Relaxed structures from a DFT study of N on O's site in amorphous In-Ga oxide (In:Ga = 1:1)

They can include metastable forms and reference structures, such as a clean host or a free molecule. Learned potentials proposed many of the starting structures, and made any amorphous part.

A periodic cell (Ga36In36NO107, charge -1), relaxed in r2SCAN:
180
Lattice="13.1439 0 0 0 13.1439 0 0 0 13.1439" pbc="T T T"
In 10.388 7.393 0.123
O 3.796 12.759 0.143
O 5.662 7.518 0.186
Ga 12.739 9.96 0.413
O 12.712 0.88 0.532
Ga 5.222 3.516 0.515
O 0.116 4.031 0.454
In 2.713 10.76 0.451
Ga 8.004 0.402 0.635
O 9.361 5.494 0.572
In 7.383 6.382 0.642
O 12.057 6.285 0.66
In 8.06 10.164 0.846
O 6.76 4.428 1.012
O 11.403 11.426 0.951
Ga 8.196 3.266 1.084
In 11.293 4.191 1.14
O 8.681 8.153 1.056
O 0.905 11.231 1.348
In 0.935 2.361 1.393
O 3.36 7.681 1.418
O 7.332 1.745 1.721
In 3.757 0.861 1.792
O 7.947 12.08 1.796
O 9.772 3.074 1.946
Ga 11.995 12.964 1.871
O 4.667 2.723 2.026
In 5.256 8.552 2.004
O 12.467 8.998 2.012
O 4.2 10.583 2.135
O 10.347 0.428 2.608
O 1.905 0.853 2.596
O 6.757 6.92 2.662
In 12.266 7.101 2.71
O 6.883 9.702 2.668
O 12.308 2.631 2.772
O 1.863 3.635 2.866
O 5.309 0.365 3.089
O 9.609 10.021 3.144
In 6.113 11.648 3.065
O 11.486 5.176 3.23
O 4.137 5.454 3.238
In 0.266 10.472 3.176
Ga 6.09 2.132 3.327
In 2.69 7.103 3.316
In 8.45 8.172 3.268
Ga 10.597 2.134 3.461
O 12.748 12.448 3.492
O 6.792 3.914 3.626
Ga 5.972 5.545 3.634
O 0.806 6.341 3.635
O 1.988 9.243 3.639
In 9.379 12.036 3.597
Ga 3.356 3.887 3.854
In 0.177 4.253 3.897
O 10.449 7.446 3.921
Ga 3.588 10.24 3.869
O 4.424 8.371 4.008
In 1.287 0.217 4.455
O 4.569 2.711 4.586
O 9.73 3.491 4.646
Ga 10.202 5.517 4.57
O 2.56 11.648 4.734
O 8.371 5.72 4.758
O 7.525 12.02 4.785
O 7.323 1.823 4.863
In 10.621 9.426 4.931
O 12.707 9.577 4.941
O 5.103 10.839 4.872
Ga 7.91 3.697 5.117
O 10.866 1.282 5.194
O 8.287 8.657 5.316
O 5.752 6.121 5.381
O 10.441 11.528 5.359
O 2.441 4.403 5.493
O 12.86 3.259 5.625
O 2.739 7.34 5.652
Ga 4.615 7.528 5.749
In 1.446 9.192 5.677
In 6.893 10.166 5.84
Ga 7.024 0.361 5.878
O 2.254 1.447 5.933
Ga 11.457 12.906 6.009
Ga 4.076 1.806 6.072
O 5.175 0.336 6.238
O 0.17 12.92 6.219
O 10.774 5.241 6.308
In 7.524 6.802 6.316
In 10.965 3.002 6.487
In 3.821 11.795 6.503
Ga 2.42 5.835 6.687
O 5.916 8.403 6.716
In 1.307 3.204 6.891
O 7.28 4.266 6.91
O 10.725 8.844 6.956
O 2.737 10.061 7.044
O 0.823 8.271 7.401
O 9.211 2.309 7.538
O 4.049 5.987 7.525
O 7.789 13.101 7.538
O 4.112 2.623 7.746
O 1.093 5.163 7.739
O 5.443 11.206 7.715
O 11.022 0.077 7.821
Ga 1.037 0.315 7.778
O 7.8 10.049 7.751
Ga 12.273 8.541 7.882
In 5.314 4.377 8.01
O 8.7 7.142 8.034
Ga 9.224 8.972 7.996
O 2.894 13.03 8.142
In 10.583 5.553 8.294
Ga 9.348 0.59 8.499
O 0.698 2.009 8.468
Ga 8.186 3.503 8.457
O 11.588 3.686 8.524
Ga 2.345 8.854 8.47
In 5.9 9.399 8.698
Ga 6.466 12.418 8.655
O 12.025 6.911 8.825
O 4.112 8.438 8.862
O 0.449 12.243 9.008
Ga 3.989 1.176 9.135
O 6.01 6.13 9.294
O 11.975 9.715 9.258
In 11.612 11.792 9.338
O 5.81 0.821 9.363
Ga 0.586 5.896 9.449
O 6.656 3.377 9.492
O 9.018 4.842 9.47
Ga 4.047 6.66 9.468
O 2.078 7.051 9.452
O 9.527 12.033 9.594
Ga 12.732 2.939 9.786
O 9.28 9.107 9.86
O 3.908 4.803 10.006
O 1.754 9.712 9.954
O 8.987 1.586 10.109
In 7.883 7.05 10.054
O 6.753 11.308 10.131
In 2.161 11.679 10.067
Ga 8.511 10.74 10.427
O 3.051 2.01 10.474
O 6.566 8.636 10.538
In 11.385 8.271 10.634
O 3.908 12.699 10.631
N 0.566 4.368 10.661
O 11.952 1.521 10.803
In 6.99 1.716 10.969
In 5.749 4.694 11.023
O 9.882 6.852 11.217
O 13.038 6.995 11.162
In 2.581 3.877 11.416
O 3.956 7.469 11.425
In 1.795 8.07 11.379
O 11.86 11.982 11.445
Ga 10.124 1.918 11.639
In 9.297 4.768 11.635
O 7.39 5.788 11.703
O 1.436 12.888 11.684
Ga 12.879 0.328 11.914
Ga 2.973 0.785 11.917
Ga 5.311 8.799 11.939
In 5.4 11.808 11.921
O 5.511 2.79 11.992
O 3.947 10.171 11.968
O 10.9 3.577 12.105
O 9.01 10.829 12.229
O 6.833 0.134 12.371
O 8.389 2.848 12.354
Ga 0.194 5.473 12.393
O 1.957 6.098 12.525
O 11.366 9.116 12.537
Ga 10.443 11.893 12.594
O 1.208 9.46 12.741
O 9.695 0.466 12.835
O 4.285 4.864 12.801
O 6.272 10.161 12.974
O 2.57 2.236 13.081
Ga 3.692 6.575 13.115

A periodic cell (Ga36In36NO107, charge -1), relaxed in HSE06:
180
Lattice="13.1439 0 0 0 13.1439 0 0 0 13.1439" pbc="T T T"
In 10.374 7.392 0.111
O 3.774 12.771 0.145
O 5.686 7.549 0.196
Ga 12.751 9.944 0.417
O 12.738 0.877 0.545
Ga 5.228 3.529 0.516
O 0.099 4.045 0.459
In 2.726 10.743 0.454
Ga 7.993 0.392 0.632
O 9.346 5.512 0.559
In 7.378 6.383 0.647
O 12.032 6.293 0.671
In 8.04 10.163 0.807
O 11.443 11.431 0.931
O 6.771 4.428 1.021
Ga 8.201 3.257 1.075
In 11.282 4.208 1.128
O 8.686 8.169 1.052
In 0.943 2.384 1.391
O 3.384 7.651 1.44
O 0.943 11.192 1.367
O 7.353 1.74 1.724
In 3.764 0.835 1.81
O 7.963 12.065 1.787
O 9.781 3.083 1.936
Ga 12.02 12.957 1.876
O 4.679 2.686 1.995
In 5.258 8.533 2.022
O 12.482 8.991 2.018
O 4.207 10.563 2.136
O 10.379 0.416 2.63
O 1.922 0.897 2.613
O 6.886 9.701 2.631
O 6.769 6.918 2.671
In 12.249 7.103 2.711
O 12.311 2.649 2.767
O 1.854 3.664 2.87
O 5.334 0.34 3.061
In 6.132 11.632 3.07
O 11.47 5.188 3.237
In 8.462 8.202 3.248
O 9.627 10.024 3.174
In 0.279 10.453 3.181
Ga 6.083 2.123 3.32
O 4.133 5.45 3.28
In 2.687 7.092 3.319
Ga 10.609 2.141 3.453
O 12.795 12.432 3.477
O 6.759 3.909 3.648
O 0.799 6.356 3.624
In 9.388 12.031 3.594
Ga 5.974 5.552 3.651
O 1.999 9.248 3.671
Ga 3.339 3.885 3.878
In 0.158 4.268 3.873
O 10.435 7.449 3.926
Ga 3.595 10.248 3.871
O 4.414 8.366 4.006
In 1.309 0.208 4.454
O 4.53 2.664 4.557
O 9.713 3.482 4.639
Ga 10.184 5.515 4.575
O 2.609 11.682 4.727
O 8.357 5.699 4.782
O 7.535 12.016 4.783
O 7.304 1.815 4.859
In 10.635 9.433 4.942
O 12.714 9.557 4.936
O 5.126 10.822 4.865
Ga 7.894 3.688 5.122
O 10.898 1.304 5.196
O 8.264 8.658 5.291
O 10.467 11.542 5.339
O 5.762 6.143 5.391
O 2.457 4.379 5.524
O 12.834 3.334 5.619
O 2.751 7.317 5.673
Ga 4.62 7.546 5.734
In 1.439 9.142 5.684
In 6.9 10.166 5.838
Ga 7.009 0.354 5.872
O 2.234 1.457 5.947
Ga 11.463 12.92 6.011
Ga 4.06 1.797 6.074
O 5.16 0.323 6.222
O 0.174 12.935 6.207
O 10.72 5.235 6.323
In 7.53 6.837 6.294
In 10.949 3.017 6.474
In 3.828 11.779 6.506
Ga 2.45 5.809 6.707
O 5.909 8.419 6.707
In 1.261 3.214 6.88
O 7.26 4.213 6.916
O 10.71 8.862 6.966
O 2.737 10.043 7.015
O 0.81 8.291 7.424
O 7.776 13.117 7.537
O 9.237 2.311 7.563
O 4.061 5.944 7.555
O 4.158 2.598 7.746
O 1.105 5.165 7.749
O 7.788 10.052 7.736
O 5.432 11.209 7.733
O 11.016 0.058 7.818
Ga 1.046 0.322 7.763
Ga 12.256 8.541 7.894
In 5.33 4.355 8.025
O 8.654 7.161 8.034
Ga 9.207 8.977 8.009
O 2.896 13.026 8.133
In 10.6 5.533 8.306
Ga 9.349 0.584 8.502
O 0.701 2.014 8.459
Ga 8.187 3.499 8.457
O 11.613 3.69 8.511
Ga 2.355 8.859 8.467
In 5.889 9.397 8.684
Ga 6.474 12.412 8.659
O 12.01 6.91 8.822
O 4.114 8.416 8.842
O 0.443 12.244 8.984
Ga 3.998 1.163 9.124
O 6.002 6.103 9.316
O 11.962 9.709 9.272
In 11.613 11.786 9.333
O 5.806 0.797 9.392
O 6.668 3.372 9.504
O 9.03 4.84 9.463
Ga 0.599 5.897 9.457
Ga 4.048 6.647 9.473
O 2.081 7.056 9.46
O 9.532 12.025 9.576
Ga 12.741 2.945 9.783
O 9.267 9.115 9.861
O 3.903 4.8 10.038
In 7.86 7.047 10.049
O 1.789 9.723 9.952
O 8.98 1.568 10.121
O 6.766 11.31 10.132
In 2.134 11.694 10.061
Ga 8.519 10.75 10.431
O 3.07 1.989 10.466
O 6.54 8.622 10.509
In 11.382 8.262 10.64
O 3.886 12.675 10.639
N 0.582 4.368 10.664
O 11.954 1.558 10.822
In 6.987 1.718 10.974
In 5.746 4.693 11.03
O 13.033 6.985 11.148
O 9.87 6.86 11.211
In 2.577 3.837 11.39
O 3.955 7.475 11.436
In 1.79 8.074 11.374
O 11.842 12.025 11.427
Ga 10.111 1.931 11.641
In 9.28 4.781 11.633
O 7.382 5.793 11.703
O 1.416 12.907 11.657
Ga 12.87 0.352 11.918
Ga 2.958 0.779 11.915
Ga 5.315 8.801 11.937
In 5.391 11.815 11.901
O 5.527 2.811 11.996
O 3.957 10.169 11.999
O 10.873 3.595 12.107
O 9.032 10.838 12.228
O 8.386 2.856 12.349
O 6.815 0.141 12.374
Ga 0.205 5.476 12.393
O 1.935 6.155 12.547
O 11.378 9.095 12.539
Ga 10.452 11.91 12.6
O 1.207 9.471 12.719
O 9.688 0.473 12.84
O 4.281 4.872 12.815
O 6.295 10.185 12.912
O 2.526 2.257 13.037
Ga 3.675 6.575 13.11
